Relaxed structures: P-3m1 La2O3(0001) on P63/mmc WSe2(0001)

7 cells of La2O3(0001) on 9 of WSe2(0001), with [1-540] along [11-20]; the film is strained by −4.7% and −4.7% in the plane and +5.8% along its normal. The learned potential PET-MAD placed the film on the substrate, for up to three pairs of terminations. DFT then relaxed up to 6 Å on each side of the interface, with the rest of the substrate held and the rest of the film rigid, and the same atoms of each slab alone.

The interface (42 La, 63 O, 72 Se and 36 W atoms), relaxed in r2SCAN+rVV10:
213
Lattice="9.8979 0 0 -4.949 8.5719 0 0 0 57.6" pbc="T T F"
Se 1.656 0.946 7.01
Se 4.955 0.946 7.01
Se 8.255 0.946 7.01
Se 0.006 3.803 7.01
Se 3.306 3.803 7.01
Se 6.605 3.803 7.01
Se -1.643 6.66 7.01
Se 1.656 6.66 7.01
Se 4.955 6.66 7.01
W 0.004 1.898 8.674
W 3.303 1.898 8.674
W 6.602 1.898 8.674
W -1.646 4.755 8.674
W 1.653 4.755 8.674
W 4.953 4.755 8.674
W -3.296 7.613 8.674
W 0.004 7.613 8.674
W 3.303 7.613 8.674
Se 1.654 0.945 10.334
Se 4.953 0.945 10.334
Se 8.252 0.945 10.334
Se 0.004 3.802 10.334
Se 3.303 3.802 10.334
Se 6.603 3.802 10.334
Se -1.646 6.66 10.334
Se 1.653 6.66 10.334
Se 4.953 6.66 10.334
Se 0 1.905 13.65
Se 3.299 1.905 13.65
Se 6.599 1.905 13.65
Se -1.65 4.762 13.65
Se 1.65 4.762 13.65
Se 4.949 4.762 13.65
Se -3.299 7.619 13.65
Se 0 7.619 13.65
Se 3.299 7.619 13.65
W 1.65 0.952 15.316
W 4.949 0.952 15.316
W 8.248 0.952 15.316
W 0 3.81 15.316
W 3.299 3.81 15.316
W 6.599 3.81 15.316
W -1.65 6.667 15.316
W 1.65 6.667 15.316
W 4.949 6.667 15.316
Se 0 1.905 16.983
Se 3.299 1.905 16.983
Se 6.599 1.905 16.983
Se -1.65 4.762 16.983
Se 1.65 4.762 16.983
Se 4.949 4.762 16.983
Se -3.299 7.619 16.983
Se 0 7.619 16.983
Se 3.299 7.619 16.983
Se 1.65 0.952 20.192
Se 4.949 0.952 20.192
Se 8.248 0.952 20.192
Se 0 3.81 20.192
Se 3.299 3.81 20.192
Se 6.599 3.81 20.192
Se -1.65 6.667 20.192
Se 1.65 6.667 20.192
Se 4.949 6.667 20.192
W 0 1.905 21.858
W 3.299 1.905 21.858
W 6.599 1.905 21.858
W -1.65 4.762 21.858
W 1.65 4.762 21.858
W 4.949 4.762 21.858
W -3.299 7.619 21.858
W 0 7.619 21.858
W 3.299 7.619 21.858
Se 1.65 0.952 23.524
Se 4.949 0.952 23.524
Se 8.248 0.952 23.524
Se 0 3.81 23.524
Se 3.299 3.81 23.524
Se 6.599 3.81 23.524
Se -1.65 6.667 23.524
Se 1.65 6.667 23.524
Se 4.949 6.667 23.524
Se 0.019 7.614 26.749
Se 0.005 1.896 26.764
Se 3.313 1.902 26.762
Se 6.612 1.897 26.763
Se 1.659 4.747 26.756
Se -1.648 4.756 26.751
Se 4.957 4.759 26.764
Se -3.29 7.626 26.757
Se 3.317 7.612 26.763
W 4.965 0.944 28.423
W 8.258 0.942 28.434
W 1.662 0.956 28.43
W 0 3.803 28.42
W 3.31 3.803 28.43
W 6.603 3.804 28.426
W -1.637 6.667 28.409
W 1.666 6.651 28.417
W 4.967 6.664 28.43
Se 0.002 1.904 30.098
Se 3.319 1.897 30.096
Se 6.61 1.895 30.097
Se 1.645 4.747 30.085
Se -1.649 4.77 30.076
Se 4.96 4.763 30.098
Se -3.272 7.627 30.087
Se 0.021 7.601 30.072
Se 3.313 7.602 30.096
O 8.077 0.599 33.094
O 1.724 1.807 33.096
O 5.252 3.04 33.089
O -1.094 4.263 33.141
O 2.425 5.495 33.118
O 5.952 6.695 33.112
O -0.413 7.94 33.152
La 5.962 1.008 33.835
La -0.395 2.215 33.824
La 3.134 3.443 33.828
La 6.665 4.665 33.842
La 3.835 7.126 33.823
La -2.535 8.34 33.843
La 0.31 5.897 33.872
O 0.304 0.182 35.419
O 3.834 1.421 35.427
O 7.362 2.624 35.424
O 1.023 3.853 35.429
O 4.551 5.069 35.426
O -1.824 6.3 35.435
O 1.726 7.531 35.429
La 8.081 0.588 37.005
La 1.719 1.817 37.006
La 5.251 3.038 37.008
La -1.112 4.261 37.007
La 2.43 5.486 37.008
La 5.961 6.71 37.007
La -0.404 7.939 37.008
O 0.304 5.896 37.748
O 5.96 0.996 37.755
O -0.404 2.222 37.753
O 3.132 3.447 37.761
O 6.668 4.671 37.756
O 3.841 7.12 37.755
O -2.524 8.345 37.752
O 8.081 0.589 39.546
O 1.718 1.813 39.546
O 5.253 3.038 39.546
O -1.11 4.263 39.546
O 2.425 5.487 39.546
O 5.96 6.712 39.546
O -0.403 7.936 39.546
La 5.96 0.997 40.288
La -0.402 2.221 40.288
La 3.132 3.446 40.288
La 6.668 4.671 40.288
La 0.305 5.895 40.288
La 3.84 7.12 40.288
La -2.523 8.344 40.288
O 0.307 0.181 41.871
O 3.842 1.406 41.871
O 7.377 2.631 41.871
O 1.014 3.855 41.871
O 4.549 5.08 41.871
O -1.814 6.304 41.871
O 1.721 7.529 41.871
La 8.083 0.59 43.455
La 1.72 1.814 43.455
La 5.255 3.039 43.455
La -1.108 4.263 43.455
La 2.427 5.488 43.455
La 5.962 6.712 43.455
La -0.401 7.937 43.455
O 5.962 0.997 44.196
O -0.401 2.222 44.196
O 3.134 3.446 44.196
O 6.669 4.671 44.196
O 0.306 5.895 44.196
O 3.841 7.12 44.196
O -2.522 8.344 44.196
O 8.082 0.591 45.962
O 1.719 1.815 45.962
O 5.254 3.04 45.962
O -1.109 4.264 45.962
O 2.426 5.489 45.962
O 5.961 6.713 45.962
O -0.402 7.938 45.962
La 5.958 0.997 46.718
La -0.405 2.221 46.718
La 3.13 3.446 46.718
La 6.665 4.671 46.718
La 0.302 5.895 46.718
La 3.837 7.12 46.718
La -2.526 8.344 46.718
O 0.311 0.19 48.298
O 3.846 1.414 48.298
O 7.381 2.639 48.298
O 1.018 3.864 48.298
O 4.553 5.088 48.298
O -1.81 6.313 48.298
O 1.725 7.537 48.298
La 8.082 0.591 49.902
La 1.719 1.816 49.902
La 5.254 3.04 49.902
La -1.109 4.265 49.902
La 2.426 5.489 49.902
La 5.961 6.714 49.902
La -0.402 7.939 49.902
O 5.962 0.999 50.653
O -0.401 2.224 50.653
O 3.134 3.449 50.653
O 6.669 4.673 50.653
O 0.306 5.898 50.653
O 3.841 7.122 50.653
O -2.522 8.347 50.653

The strained slab of P-3m1 La2O3(0001) alone (42 La and 63 O atoms), relaxed in r2SCAN+rVV10:
105
Lattice="9.8979 0 0 -4.949 8.5719 0 0 0 30.72" pbc="T T F"
O 8.082 0.592 6.586
O 1.72 1.816 6.589
O 5.254 3.041 6.587
O -1.108 4.266 6.587
O 2.426 5.49 6.588
O 5.961 6.715 6.587
O -0.401 7.939 6.587
La 5.961 1 7.323
La -0.402 2.225 7.324
La 3.134 3.45 7.325
La 6.668 4.674 7.323
La 0.305 5.898 7.324
La 3.84 7.123 7.324
La -2.522 8.347 7.325
O 0.305 0.183 8.916
O 3.842 1.407 8.916
O 7.376 2.632 8.915
O 1.013 3.857 8.916
O 4.548 5.08 8.915
O -1.815 6.306 8.915
O 1.721 7.531 8.916
La 8.082 0.591 10.499
La 1.719 1.815 10.499
La 5.254 3.04 10.499
La -1.109 4.264 10.499
La 2.426 5.489 10.499
La 5.961 6.713 10.499
La -0.402 7.939 10.499
O 5.961 0.999 11.246
O -0.402 2.224 11.246
O 3.133 3.448 11.246
O 6.668 4.673 11.245
O 0.305 5.897 11.246
O 3.84 7.122 11.246
O -2.523 8.346 11.246
O 8.082 0.591 13.035
O 1.719 1.815 13.035
O 5.254 3.04 13.035
O -1.109 4.264 13.035
O 2.426 5.489 13.035
O 5.961 6.713 13.035
O -0.402 7.938 13.035
La 5.961 0.999 13.777
La -0.402 2.223 13.777
La 3.133 3.448 13.777
La 6.668 4.672 13.777
La 0.305 5.897 13.777
La 3.84 7.121 13.777
La -2.523 8.346 13.777
O 0.308 0.183 15.36
O 3.843 1.408 15.36
O 7.378 2.632 15.36
O 1.015 3.857 15.36
O 4.55 5.081 15.36
O -1.813 6.306 15.36
O 1.722 7.53 15.36
La 8.084 0.591 16.944
La 1.721 1.816 16.944
La 5.256 3.04 16.944
La -1.107 4.265 16.944
La 2.428 5.489 16.944
La 5.963 6.714 16.944
La -0.4 7.939 16.944
O 5.963 0.999 17.685
O -0.4 2.223 17.685
O 3.135 3.448 17.685
O 6.67 4.672 17.685
O 0.307 5.897 17.685
O 3.842 7.121 17.685
O -2.521 8.346 17.685
O 8.083 0.592 19.451
O 1.72 1.817 19.451
O 5.255 3.041 19.451
O -1.108 4.266 19.451
O 2.427 5.491 19.451
O 5.962 6.715 19.451
O -0.401 7.94 19.451
La 5.959 0.998 20.208
La -0.404 2.223 20.208
La 3.131 3.448 20.208
La 6.666 4.672 20.208
La 0.303 5.897 20.208
La 3.838 7.121 20.208
La -2.525 8.346 20.208
O 0.312 0.192 21.787
O 3.847 1.416 21.787
O 7.382 2.641 21.787
O 1.019 3.865 21.787
O 4.554 5.09 21.787
O -1.809 6.314 21.787
O 1.726 7.539 21.787
La 8.083 0.593 23.391
La 1.72 1.817 23.391
La 5.255 3.042 23.391
La -1.108 4.266 23.391
La 2.427 5.491 23.391
La 5.962 6.716 23.391
La -0.401 7.94 23.391
O 5.962 1.001 24.142
O -0.401 2.226 24.142
O 3.134 3.45 24.142
O 6.669 4.675 24.142
O 0.306 5.899 24.142
O 3.841 7.124 24.142
O -2.522 8.348 24.142
